Relaxed structures: Fm-3m K2O(111) on Fm-3m CeO2(111)

3 cells of K2O(111) on 4 of CeO2(111), with [11-2] along [10-1]; the film is strained by −1.1% and −1.1% in the plane and +1.4% along its normal. The learned potential PET-MAD placed the film on the substrate, for up to three pairs of terminations. DFT then relaxed up to 6 Å on each side of the interface, with the rest of the substrate held and the rest of the film rigid, and the same atoms of each slab alone.

The interface (24 Ce, 30 K and 63 O atoms), relaxed in r2SCAN+rVV10:
117
Lattice="7.6681 0 0 -3.8341 6.6408 0 0 0 50.4" pbc="T T F"
O 0.004 0.002 6.823
O 3.838 0.002 6.823
O -1.913 3.322 6.823
O 1.921 3.322 6.823
Ce 1.919 1.106 7.578
Ce 5.753 1.106 7.578
Ce 0.002 4.427 7.578
Ce 3.836 4.427 7.578
O 0.002 2.215 8.376
O 3.836 2.215 8.376
O -1.915 5.535 8.376
O 1.919 5.535 8.376
O 1.918 1.107 9.897
O 5.752 1.107 9.897
O 0.001 4.428 9.897
O 3.835 4.428 9.897
Ce -0.002 2.216 10.693
Ce 3.832 2.216 10.693
Ce -1.919 5.536 10.693
Ce 1.915 5.536 10.693
O 0 0 11.467
O 3.834 0 11.467
O -1.917 3.32 11.467
O 1.917 3.32 11.467
O 0 2.214 13.03
O 3.834 2.214 13.03
O -1.917 5.534 13.03
O 1.917 5.534 13.03
Ce 0 0 13.812
Ce 3.834 0 13.812
Ce -1.917 3.32 13.812
Ce 1.917 3.32 13.812
O 1.917 1.107 14.595
O 5.751 1.107 14.595
O 0 4.427 14.595
O 3.834 4.427 14.595
O 0 0 16.16
O 3.834 0 16.16
O -1.917 3.32 16.16
O 1.917 3.32 16.16
Ce 1.917 1.107 16.943
Ce 5.751 1.107 16.943
Ce 0 4.427 16.943
Ce 3.834 4.427 16.943
O 0 2.214 17.726
O 3.834 2.214 17.726
O -1.917 5.534 17.726
O 1.917 5.534 17.726
O 1.917 1.107 19.305
O 5.752 1.107 19.304
O 0 4.427 19.304
O 3.834 4.428 19.302
Ce -0.002 2.216 20.07
Ce 3.836 2.216 20.07
Ce -1.917 5.531 20.07
Ce 1.918 5.534 20.067
O 3.835 0.001 20.888
O 1.919 3.322 20.891
O 5.747 3.321 20.892
O -3.832 6.64 20.89
O -0.003 2.223 22.422
O 3.835 2.205 22.43
O -1.912 5.532 22.426
O 1.915 5.539 22.424
Ce 3.839 0.013 23.164
Ce -1.914 3.321 23.2
Ce 1.904 3.318 23.173
Ce -3.828 6.632 23.169
O 1.89 1.105 24.037
O 5.776 1.121 24.067
O 0.002 4.444 24.067
O 3.835 4.405 24.05
K -0.377 1.331 26.572
K -0.368 5.595 26.628
K 3.498 3.508 26.652
O -1.635 3.478 27.807
O 2.19 1.272 27.899
O 2.196 5.678 27.857
K 4.751 1.247 28.595
K -2.923 5.718 28.63
K 0.926 3.467 28.661
K 2.209 1.262 30.534
K -1.65 3.474 30.492
K 2.195 5.697 30.519
O 4.758 1.267 31.484
O 0.913 3.48 31.487
O -2.915 5.687 31.485
K -0.359 1.264 32.378
K 3.475 3.478 32.378
K -0.359 5.691 32.378
K 4.753 1.265 34.223
K 0.919 3.478 34.223
K -2.915 5.692 34.223
O -0.357 1.264 35.155
O 3.477 3.478 35.155
O -0.357 5.692 35.155
K 2.197 1.264 36.083
K -1.637 3.478 36.083
K 2.197 5.691 36.083
K -0.359 1.265 37.929
K 3.475 3.478 37.929
K -0.359 5.692 37.929
O 2.202 1.262 38.838
O -1.632 3.476 38.838
O 2.202 5.689 38.838
K 4.752 1.261 39.774
K 0.918 3.474 39.774
K -2.916 5.688 39.774
K 2.202 1.261 41.609
K -1.632 3.475 41.609
K 2.202 5.689 41.609
O 4.757 1.258 42.534
O 0.923 3.472 42.534
O -2.911 5.686 42.534
K -0.354 1.258 43.598
K 3.48 3.471 43.598
K -0.354 5.685 43.598

The strained slab of Fm-3m K2O(111) alone (30 K and 15 O atoms), relaxed in r2SCAN+rVV10:
45
Lattice="7.6681 0 0 -3.8341 6.6408 0 0 0 30.24" pbc="T T F"
K -0.352 1.271 6.72
K 3.482 3.485 6.72
K -0.352 5.698 6.72
O 2.206 1.272 7.728
O -1.628 3.485 7.728
O 2.206 5.699 7.728
K 4.761 1.271 8.652
K 0.927 3.485 8.652
K -2.907 5.698 8.652
K 2.207 1.272 10.488
K -1.627 3.486 10.488
K 2.207 5.699 10.488
O 4.765 1.273 11.414
O 0.931 3.486 11.414
O -2.903 5.7 11.414
K -0.347 1.272 12.346
K 3.487 3.486 12.346
K -0.347 5.7 12.346
K 4.765 1.273 14.191
K 0.931 3.487 14.191
K -2.903 5.7 14.191
O -0.345 1.273 15.123
O 3.489 3.486 15.123
O -0.345 5.7 15.123
K 2.209 1.272 16.051
K -1.625 3.486 16.051
K 2.209 5.7 16.051
K -0.347 1.273 17.897
K 3.487 3.487 17.897
K -0.347 5.7 17.897
O 2.214 1.27 18.806
O -1.62 3.484 18.806
O 2.214 5.697 18.806
K 4.765 1.269 19.742
K 0.931 3.483 19.742
K -2.904 5.696 19.742
K 2.214 1.27 21.577
K -1.62 3.483 21.577
K 2.214 5.697 21.577
O 4.769 1.267 22.502
O 0.935 3.48 22.502
O -2.899 5.694 22.502
K -0.342 1.266 23.566
K 3.492 3.479 23.566
K -0.342 5.693 23.566
